Relaxed point defects in Pb6S5 (C2/m)

Each is one defect in a periodic cell, named by the atoms that it adds and removes. Nearby atoms may have rearranged, and its site needn't be the most stable one. Unless it was free, the lattice is the bulk crystal's, which may come from another functional.

One S vacancy (Pb30S24), relaxed in r2SCAN+rVV10:
54
Lattice="-9.5111 0 6.7974 0 12.3583 0 1.1938 -30.8956 -13.5975" pbc="T T T"
Pb -1.025 -22.838 -11.864
S 0 -20.693 -10.255
S -3.517 -22.677 -10.19
S -0.112 -16.473 -10.198
Pb -2.355 -20.588 -8.579
Pb -5.865 -18.575 -8.516
Pb -2.393 -16.514 -8.517
Pb -2.256 -12.404 -8.53
Pb -5.965 -26.766 -8.428
S -8.153 -18.57 -6.872
S -4.48 -12.408 -6.86
S -8.278 -22.478 -6.803
S -4.684 -20.76 -6.758
S -1.187 -14.581 -6.801
S -1.151 -10.238 -6.779
S -4.781 -16.342 -6.699
S -1.326 -6.181 -6.671
Pb -7.076 -20.551 -5.073
Pb -7.236 -16.424 -5.094
Pb -3.6 -6.208 -5.067
Pb 0.021 0 -5.081
Pb -7.277 -24.767 -5.029
Pb -3.494 -14.367 -5.035
Pb -3.458 -10.397 -5.019
Pb 0.037 -8.171 -5.031
Pb 0.093 -4.284 -4.989
S -5.989 -10.434 -3.495
S -5.946 -14.37 -3.391
S -2.312 -8.213 -3.383
S -2.195 -4.268 -3.311
Pb -8.087 -18.519 -1.862
Pb -8.327 -10.455 -1.854
Pb -8.313 -14.359 -1.757
Pb -4.9 -8.099 -1.762
Pb -4.85 -4.3 -1.786
Pb -4.459 -0.013 -1.826
Pb -0.952 6.108 -1.81
Pb -1.204 -1.967 -1.74
Pb -1.204 2.053 -1.598
S -7.13 -4.082 -0.161
S -3.546 -2.16 -0.064
S -7.118 -8.323 -0.028
S -3.73 -6.255 0.046
S -3.591 2.094 0.029
S -7.219 -0.034 0.081
Pb -1.978 4.024 1.388
Pb -5.987 -6.203 1.697
Pb -5.896 1.986 1.729
Pb -5.765 -1.95 1.757
Pb -2.566 -0.099 1.761
S -8.226 -2.081 3.435
S -8.311 2.017 3.436
S -4.965 4.153 3.511
Pb -7.129 8.156 5.056
